Relaxed structures from a DFT study of S at the coincidence interface of Mo(110) with Al-terminated α-Al2O3(0001)

They can include metastable forms and reference structures, such as a clean host or a free molecule. Learned potentials proposed many of the starting structures, and made any amorphous part.

A periodic cell (Al32Mo69O48S), relaxed in r2SCAN with the first 27 atoms held:
150
Lattice="6.3667 5.1451 0 -5.4572 7.7176 0 0.1768 0.0924 24.0714" pbc="T T T"
O 5.239 6.445 20.442
O 1.099 3.025 20.467
O 3.167 4.872 20.519
O 0.704 5.77 20.513
O -1.648 6.896 20.548
O 0.429 8.667 20.546
O -2.083 9.647 20.523
O 0.149 11.355 20.457
O -1.373 4.248 20.568
O 2.981 7.551 20.59
O -4.165 8.044 20.561
O 2.474 10.257 20.609
Al -0.515 2.808 21.089
Al 4.003 3.462 21.083
Al -3.272 6.664 21.111
Al 1.34 7.282 21.09
Mo -1.256 5.036 23.339
Mo 3.264 7.663 23.337
Mo 2.335 2.534 23.378
Mo 1.412 5.126 23.393
Mo -4.881 7.73 23.399
Mo 2.358 10.253 23.37
Mo 4.191 5.142 23.454
Mo -2.11 7.685 23.47
Mo -0.348 10.283 23.501
Mo 0.545 7.733 23.584
Mo -0.367 2.527 23.663
Mo 1.331 1.164 1.512
Mo 3.107 3.749 1.479
Mo -2.354 3.763 1.494
Mo 0.412 3.775 1.532
Mo -3.231 6.32 1.473
Mo -0.521 6.308 1.524
Mo 2.219 6.332 1.495
Mo -1.437 8.917 1.539
Mo 1.335 8.896 1.529
Mo 0.415 11.467 1.486
Mo 4.918 6.297 1.566
Mo -0.49 2.468 3.748
Mo 2.237 2.465 3.746
Mo -1.403 5.038 3.733
Mo 1.33 5.037 3.738
Mo 4.057 5.037 3.735
Mo -5.03 7.608 3.746
Mo -2.307 7.611 3.748
Mo 0.424 7.615 3.745
Mo -0.49 10.191 3.736
Mo 2.246 10.194 3.737
Mo 3.147 7.624 3.751
Mo 1.346 1.194 5.964
Mo -2.284 3.762 5.966
Mo 0.444 3.763 5.971
Mo 3.181 3.767 5.97
Mo -3.192 6.335 5.961
Mo -0.459 6.34 5.962
Mo 2.274 6.325 5.951
Mo 4.991 6.33 5.968
Mo -1.382 8.915 5.966
Mo 1.349 8.909 5.97
Mo 0.454 11.482 5.96
Mo 0.5 7.621 8.116
Mo -0.459 2.475 8.196
Mo 2.282 2.489 8.197
Mo -1.353 5.055 8.187
Mo 1.385 5.065 8.183
Mo 4.098 5.062 8.175
Mo -5.026 7.634 8.195
Mo -2.265 7.632 8.172
Mo 3.197 7.617 8.194
Mo -0.437 10.211 8.186
Mo 2.28 10.201 8.187
Mo -1.224 8.847 10.235
Mo 2.296 6.321 10.35
Mo 1.322 1.232 10.398
Mo -2.289 3.793 10.408
Mo 3.248 3.839 10.376
Mo 0.505 3.853 10.402
Mo -3.164 6.392 10.378
Mo -0.426 6.373 10.366
Mo 1.432 8.937 10.446
Mo 0.547 11.542 10.415
Mo 5.025 6.354 10.494
S -2.496 9.778 11.905
Mo -0.431 2.714 12.367
Mo -1.368 5.113 12.409
Mo 2.384 10.391 12.44
Al 2.969 7.706 12.879
Al 1.682 4.609 13.258
Al 6.066 5.181 13.27
Al -1.142 8.479 13.49
O 2.265 6.232 13.841
O -0.027 4.36 13.942
O 1.875 8.804 13.89
O 0.366 1.616 13.967
O -0.291 7.009 13.979
O 4.381 7.647 13.964
O 1.576 11.565 13.978
O 2.421 3.302 14.143
O 4.543 5.006 14.077
O -2.368 5.548 14.069
O -0.447 9.956 14.096
O -2.726 8.263 14.155
Al 4.013 3.512 14.944
Al 1.228 7.358 14.937
Al -3.3 6.797 15.011
Al -0.591 2.862 15.079
Al 1.915 1.804 15.231
Al -0.891 5.66 15.32
Al 3.755 6.209 15.269
Al 0.966 10.105 15.279
O 0.729 5.942 16.12
O 2.704 7.526 16.148
O 0.857 3.041 16.207
O -1.396 4.08 16.169
O 3.176 4.713 16.187
O 5.26 6.63 16.218
O -4.139 7.929 16.18
O 0.446 8.519 16.167
O -2.01 9.846 16.226
O 2.522 10.47 16.18
O -0.01 11.394 16.216
O -1.858 6.901 16.265
Al 1.591 4.575 17.043
Al 3.384 9.078 17.044
Al 6.122 5.217 17.061
Al -1.16 8.454 17.084
Al -0.459 2.827 17.626
Al 4.073 3.466 17.553
Al -3.212 6.691 17.602
Al 1.341 7.337 17.56
O 4.748 5.014 18.343
O 0.394 1.417 18.362
O 2.462 3.375 18.366
O 0.201 4.393 18.35
O -2.363 5.296 18.41
O 2.203 5.959 18.365
O -0.266 7.212 18.385
O 4.278 7.887 18.384
O -2.537 8.227 18.394
O 2.025 8.866 18.379
O -0.532 9.772 18.373
O 1.557 11.702 18.4
Al 1.906 1.766 19.389
Al -0.799 5.645 19.403
Al 3.755 6.282 19.375
Al 0.996 10.112 19.402
Al 1.648 4.526 19.623
Al 6.163 5.149 19.635
Al -1.104 8.386 19.671
Al 3.469 9.05 19.671

A slab (Al32Mo70O48S), relaxed in r2SCAN with the first 27 atoms held:
151
Lattice="6.3667 5.1451 0 -5.4572 7.7176 0 0 0 35.6" pbc="T T F"
O 1.099 3.025 13.116
O 5.239 6.445 13.091
O 0.149 11.355 13.106
O -1.373 4.248 13.217
O 3.167 4.872 13.168
O 0.704 5.77 13.162
O -1.648 6.896 13.197
O 2.981 7.551 13.239
O -4.165 8.044 13.21
O 0.429 8.667 13.195
O -2.083 9.647 13.171
O 2.474 10.257 13.258
Al -0.515 2.808 13.738
Al 4.003 3.462 13.732
Al 1.34 7.282 13.739
Al -3.272 6.664 13.76
Mo 2.335 2.534 16.026
Mo -1.256 5.036 15.988
Mo 1.412 5.126 16.042
Mo -4.881 7.73 16.048
Mo 3.264 7.663 15.986
Mo 2.358 10.253 16.019
Mo 4.191 5.142 16.103
Mo -2.11 7.685 16.119
Mo 0.545 7.733 16.233
Mo -0.348 10.283 16.15
Mo -0.367 2.527 16.312
Al 1.685 4.624 6.51
Al 6.235 5.263 6.499
Al -1.048 8.481 6.503
Al 3.499 9.127 6.514
O 2.569 3.195 6.646
O 0.497 1.674 6.664
O 0.028 4.401 6.685
O 4.578 5.042 6.676
O -2.232 5.534 6.676
O 2.315 6.181 6.669
O -0.164 7.057 6.665
O 4.385 7.701 6.652
O -2.702 8.253 6.683
O 1.845 8.899 6.693
O -0.41 10.032 6.67
O 1.659 11.553 6.659
Al 4.071 3.538 7.548
Al -0.478 2.894 7.553
Al -3.207 6.752 7.562
Al 1.34 7.395 7.565
Al 1.954 1.798 7.814
Al -0.776 5.657 7.825
Al 3.773 6.303 7.814
Al 1.044 10.156 7.826
O 0.932 3.06 8.835
O -1.36 4.054 8.811
O 3.187 4.697 8.789
O 0.764 5.971 8.831
O 5.309 6.617 8.82
O -4.087 7.906 8.801
O 0.462 8.55 8.822
O -1.965 9.822 8.826
O 2.582 10.464 8.842
O 0.022 11.415 8.839
O -1.8 6.912 8.855
O 2.75 7.562 8.853
Al 1.613 4.587 9.694
Al 6.155 5.234 9.693
Al -1.126 8.442 9.715
Al 3.43 9.084 9.72
Al -0.458 2.835 10.157
Al 4.092 3.468 10.153
Al -3.196 6.686 10.169
Al 1.35 7.338 10.168
O 0.399 1.429 10.992
O 2.493 3.373 11.015
O 0.218 4.381 11.002
O 4.761 5.014 10.982
O 2.218 5.96 11.027
O -0.249 7.216 11.049
O 4.309 7.889 11.043
O -2.524 8.224 11.027
O -0.529 9.782 11.023
O 1.581 11.708 11.044
O -2.349 5.306 11.06
O 2.038 8.868 11.052
Al 1.914 1.779 11.99
Al -0.788 5.644 12.014
Al 3.77 6.29 11.988
Al 1.005 10.122 12.015
Al 1.652 4.527 12.254
Al 6.171 5.154 12.259
Al -1.101 8.386 12.297
Al 3.474 9.051 12.307
Mo 1.484 1.24 18.242
Mo -2.204 3.842 18.224
Mo 3.258 3.829 18.206
Mo -3.078 6.398 18.2
Mo 2.37 6.407 18.226
Mo 0.566 11.547 18.216
Mo 0.561 3.853 18.264
Mo -0.368 6.389 18.252
Mo 5.071 6.38 18.287
Mo -1.285 8.997 18.265
Mo 1.489 8.977 18.257
Mo -0.361 2.545 20.477
Mo 2.367 2.542 20.481
Mo -1.278 5.111 20.467
Mo 1.459 5.111 20.477
Mo 4.184 5.111 20.477
Mo -4.9 7.685 20.481
Mo -2.179 7.682 20.487
Mo 0.55 7.685 20.484
Mo 3.275 7.691 20.488
Mo -0.364 10.263 20.467
Mo 2.367 10.263 20.474
Mo 1.442 1.252 22.7
Mo -2.183 3.82 22.707
Mo 0.547 3.83 22.709
Mo 3.286 3.828 22.71
Mo -3.078 6.395 22.701
Mo -0.353 6.401 22.704
Mo 2.365 6.395 22.704
Mo 5.088 6.394 22.706
Mo -1.286 8.973 22.706
Mo 1.446 8.971 22.714
Mo 0.56 11.538 22.703
Mo -0.361 2.546 24.946
Mo 2.372 2.543 24.945
Mo -1.277 5.1 24.945
Mo 1.474 5.126 24.95
Mo 4.208 5.115 24.895
Mo -4.909 7.685 24.901
Mo -2.185 7.678 24.902
Mo 0.521 7.675 24.896
Mo -0.365 10.256 24.945
Mo 2.358 10.25 24.941
Mo 3.256 7.666 24.95
Mo 3.279 3.859 27.135
Mo -0.396 6.353 27.142
Mo 2.364 6.395 27.068
Mo 5.124 6.438 27.14
Mo 1.45 8.929 27.133
Mo 0.555 11.579 27.148
Mo 1.485 1.245 27.163
Mo -2.201 3.814 27.218
Mo 0.562 3.83 27.22
Mo -3.125 6.399 27.163
Mo -1.283 8.925 27.153
Mo 2.438 2.532 28.988
Mo 2.278 10.261 28.985
Mo -0.336 2.623 29.122
Mo -1.306 5.02 29.121
S -0.376 10.264 29.066

A slab (Al32Mo69O48S), relaxed in r2SCAN with the first 27 atoms held:
150
Lattice="6.3667 5.1451 0 -5.4572 7.7176 0 0 0 35.6" pbc="T T F"
O 1.099 3.025 13.116
O 5.239 6.445 13.091
O 0.149 11.355 13.106
O -1.373 4.248 13.217
O 3.167 4.872 13.168
O 0.704 5.77 13.162
O -1.648 6.896 13.197
O 2.981 7.551 13.239
O -4.165 8.044 13.21
O 0.429 8.667 13.195
O -2.083 9.647 13.171
O 2.474 10.257 13.258
Al -0.515 2.808 13.738
Al 4.003 3.462 13.732
Al 1.34 7.282 13.739
Al -3.272 6.664 13.76
Mo 2.335 2.534 16.026
Mo -1.256 5.036 15.988
Mo 1.412 5.126 16.042
Mo -4.881 7.73 16.048
Mo 3.264 7.663 15.986
Mo 2.358 10.253 16.019
Mo 4.191 5.142 16.103
Mo -2.11 7.685 16.119
Mo 0.545 7.733 16.233
Mo -0.348 10.283 16.15
Mo -0.367 2.527 16.312
Al 1.685 4.624 6.51
Al 6.235 5.263 6.5
Al -1.048 8.481 6.504
Al 3.499 9.127 6.514
O 2.569 3.195 6.647
O 0.497 1.674 6.664
O 0.028 4.401 6.686
O 4.578 5.042 6.676
O -2.232 5.535 6.676
O 2.314 6.181 6.669
O -0.164 7.057 6.665
O 4.385 7.702 6.653
O -2.702 8.254 6.683
O 1.844 8.899 6.694
O -0.41 10.032 6.67
O 1.659 11.553 6.66
Al 4.071 3.538 7.548
Al -0.478 2.894 7.553
Al -3.207 6.753 7.563
Al 1.34 7.395 7.566
Al 1.954 1.799 7.814
Al -0.776 5.657 7.825
Al 3.773 6.303 7.814
Al 1.044 10.157 7.826
O 0.932 3.06 8.835
O -1.36 4.055 8.811
O 3.187 4.698 8.789
O 0.764 5.971 8.832
O 5.309 6.617 8.82
O -4.088 7.906 8.801
O 0.462 8.551 8.822
O -1.965 9.823 8.826
O 2.582 10.464 8.843
O 0.022 11.415 8.839
O -1.801 6.912 8.856
O 2.75 7.563 8.853
Al 1.613 4.587 9.694
Al 6.155 5.235 9.694
Al -1.126 8.442 9.715
Al 3.43 9.084 9.721
Al -0.458 2.836 10.157
Al 4.092 3.468 10.153
Al -3.196 6.685 10.169
Al 1.35 7.338 10.168
O 0.399 1.43 10.992
O 2.493 3.373 11.015
O 0.218 4.381 11.002
O 4.761 5.015 10.982
O 2.218 5.961 11.027
O -0.249 7.217 11.05
O 4.309 7.889 11.043
O -2.524 8.224 11.027
O -0.529 9.782 11.023
O 1.581 11.708 11.044
O -2.349 5.306 11.06
O 2.038 8.868 11.052
Al 1.915 1.78 11.99
Al -0.788 5.644 12.015
Al 3.77 6.29 11.988
Al 1.005 10.122 12.015
Al 1.652 4.527 12.254
Al 6.171 5.154 12.259
Al -1.102 8.386 12.297
Al 3.473 9.05 12.308
Mo 1.485 1.238 18.242
Mo -2.202 3.843 18.222
Mo 3.259 3.829 18.205
Mo -3.075 6.399 18.199
Mo 2.37 6.407 18.222
Mo 0.567 11.545 18.216
Mo 0.565 3.851 18.265
Mo -0.368 6.389 18.25
Mo 5.07 6.379 18.286
Mo -1.286 8.998 18.266
Mo 1.49 8.975 18.257
Mo -0.362 2.542 20.478
Mo 2.371 2.542 20.489
Mo -1.276 5.114 20.464
Mo 1.456 5.111 20.473
Mo 4.183 5.107 20.471
Mo -4.896 7.687 20.477
Mo -2.173 7.683 20.488
Mo 0.549 7.686 20.483
Mo 3.275 7.689 20.49
Mo -0.36 10.263 20.464
Mo 2.372 10.266 20.478
Mo 1.45 1.248 22.694
Mo -2.18 3.824 22.703
Mo 0.54 3.829 22.709
Mo 3.282 3.827 22.708
Mo -3.078 6.396 22.701
Mo -0.343 6.397 22.718
Mo 2.374 6.399 22.7
Mo 5.099 6.394 22.704
Mo -1.28 8.972 22.714
Mo 1.443 8.97 22.706
Mo 0.554 11.538 22.711
Mo -0.374 2.525 24.926
Mo 2.346 2.55 24.929
Mo 4.194 5.136 24.917
Mo -4.904 7.663 24.916
Mo -2.158 7.697 24.926
Mo 0.561 7.677 24.908
Mo 3.256 7.669 24.896
Mo 2.384 10.253 24.926
Mo -1.259 5.11 24.954
Mo 1.46 5.114 24.975
Mo -0.358 10.25 24.954
Mo 5.091 6.387 27.049
Mo 1.47 1.274 27.129
Mo -2.223 3.756 27.14
Mo 3.336 3.803 27.09
Mo 2.351 6.363 27.146
Mo -1.277 8.972 27.13
Mo 1.484 8.991 27.128
Mo 0.573 11.562 27.114
Mo -3.105 6.409 27.163
Mo -0.407 6.465 27.181
Mo 0.515 3.788 27.29
Mo 2.118 2.797 28.918
Mo -1.425 5.013 29.034
Mo 2.413 10.341 29.038
S 1.065 5.426 29.094

A slab (Al32Mo69O48S), relaxed in r2SCAN with the first 27 atoms held:
150
Lattice="6.3667 5.1451 0 -5.4572 7.7176 0 0 0 35.6" pbc="T T F"
O 1.099 3.025 13.116
O 5.239 6.445 13.091
O 0.149 11.355 13.106
O -1.373 4.248 13.217
O 3.167 4.872 13.168
O 0.704 5.77 13.162
O -1.648 6.896 13.197
O 2.981 7.551 13.239
O -4.165 8.044 13.21
O 0.429 8.667 13.195
O -2.083 9.647 13.171
O 2.474 10.257 13.258
Al -0.515 2.808 13.738
Al 4.003 3.462 13.732
Al 1.34 7.282 13.739
Al -3.272 6.664 13.76
Mo 2.335 2.534 16.026
Mo -1.256 5.036 15.988
Mo 1.412 5.126 16.042
Mo -4.881 7.73 16.048
Mo 3.264 7.663 15.986
Mo 2.358 10.253 16.019
Mo 4.191 5.142 16.103
Mo -2.11 7.685 16.119
Mo 0.545 7.733 16.233
Mo -0.348 10.283 16.15
Mo -0.367 2.527 16.312
Al 1.685 4.624 6.51
Al 6.235 5.263 6.5
Al -1.048 8.481 6.504
Al 3.499 9.127 6.514
O 2.569 3.195 6.647
O 0.497 1.675 6.664
O 0.028 4.401 6.686
O 4.578 5.042 6.676
O -2.232 5.535 6.676
O 2.314 6.181 6.669
O -0.164 7.057 6.665
O 4.385 7.702 6.653
O -2.702 8.254 6.683
O 1.844 8.899 6.694
O -0.41 10.032 6.67
O 1.659 11.553 6.66
Al 4.071 3.538 7.548
Al -0.478 2.894 7.553
Al -3.207 6.753 7.563
Al 1.34 7.395 7.566
Al 1.954 1.799 7.814
Al -0.776 5.657 7.825
Al 3.773 6.303 7.813
Al 1.044 10.157 7.826
O 0.932 3.06 8.835
O -1.36 4.055 8.811
O 3.187 4.698 8.789
O 0.764 5.971 8.832
O 5.309 6.617 8.82
O -4.088 7.907 8.801
O 0.462 8.551 8.822
O -1.965 9.823 8.826
O 2.582 10.464 8.843
O 0.022 11.415 8.839
O -1.801 6.913 8.856
O 2.75 7.563 8.853
Al 1.613 4.588 9.694
Al 6.155 5.235 9.693
Al -1.126 8.442 9.715
Al 3.43 9.085 9.72
Al -0.458 2.836 10.157
Al 4.092 3.468 10.153
Al -3.196 6.685 10.169
Al 1.35 7.338 10.168
O 0.399 1.43 10.992
O 2.493 3.373 11.015
O 0.218 4.381 11.002
O 4.761 5.015 10.982
O 2.218 5.961 11.027
O -0.249 7.217 11.05
O 4.309 7.89 11.043
O -2.524 8.224 11.027
O -0.529 9.782 11.023
O 1.581 11.708 11.044
O -2.349 5.306 11.06
O 2.038 8.868 11.052
Al 1.915 1.78 11.989
Al -0.788 5.644 12.015
Al 3.77 6.29 11.987
Al 1.005 10.122 12.015
Al 1.652 4.528 12.254
Al 6.171 5.154 12.259
Al -1.102 8.386 12.297
Al 3.473 9.05 12.308
Mo 1.486 1.243 18.243
Mo -2.202 3.845 18.226
Mo 3.26 3.832 18.206
Mo -3.074 6.401 18.2
Mo 2.373 6.41 18.224
Mo 0.57 11.549 18.219
Mo 0.564 3.855 18.263
Mo -0.364 6.392 18.251
Mo 5.073 6.382 18.286
Mo -1.283 9.001 18.266
Mo 1.493 8.979 18.255
Mo -0.354 2.547 20.477
Mo 2.37 2.547 20.486
Mo -1.273 5.116 20.468
Mo 1.463 5.118 20.478
Mo 4.192 5.116 20.476
Mo -4.895 7.689 20.48
Mo -2.174 7.685 20.485
Mo 0.556 7.691 20.482
Mo 3.281 7.696 20.484
Mo -0.36 10.269 20.466
Mo 2.372 10.269 20.478
Mo 1.45 1.259 22.703
Mo -2.168 3.831 22.709
Mo 0.545 3.836 22.714
Mo 3.29 3.837 22.709
Mo -3.076 6.404 22.699
Mo -0.349 6.408 22.708
Mo 2.37 6.397 22.7
Mo 5.094 6.404 22.706
Mo -1.275 8.981 22.71
Mo 1.459 8.975 22.711
Mo 0.563 11.544 22.709
Mo 2.359 2.562 24.932
Mo 1.467 5.145 24.938
Mo 4.197 5.113 24.902
Mo -4.923 7.674 24.917
Mo -2.156 7.711 24.915
Mo 0.54 7.683 24.897
Mo 3.273 7.672 24.947
Mo 2.385 10.248 24.926
Mo -0.364 2.558 24.963
Mo -1.26 5.116 24.959
Mo -0.355 10.27 24.954
Mo 1.475 1.235 27.148
Mo 3.255 3.82 27.127
Mo -3.108 6.41 27.075
Mo -0.375 6.405 27.148
Mo 2.403 6.421 27.054
Mo 5.155 6.367 27.145
Mo -1.279 8.939 27.099
Mo 1.437 8.979 27.127
Mo 0.543 11.558 27.147
Mo 0.59 3.866 27.183
Mo -2.223 3.796 27.289
Mo 2.588 10.123 28.899
Mo 2.279 2.432 29.069
Mo -0.096 2.524 29.144
S -0.871 4.838 29.095
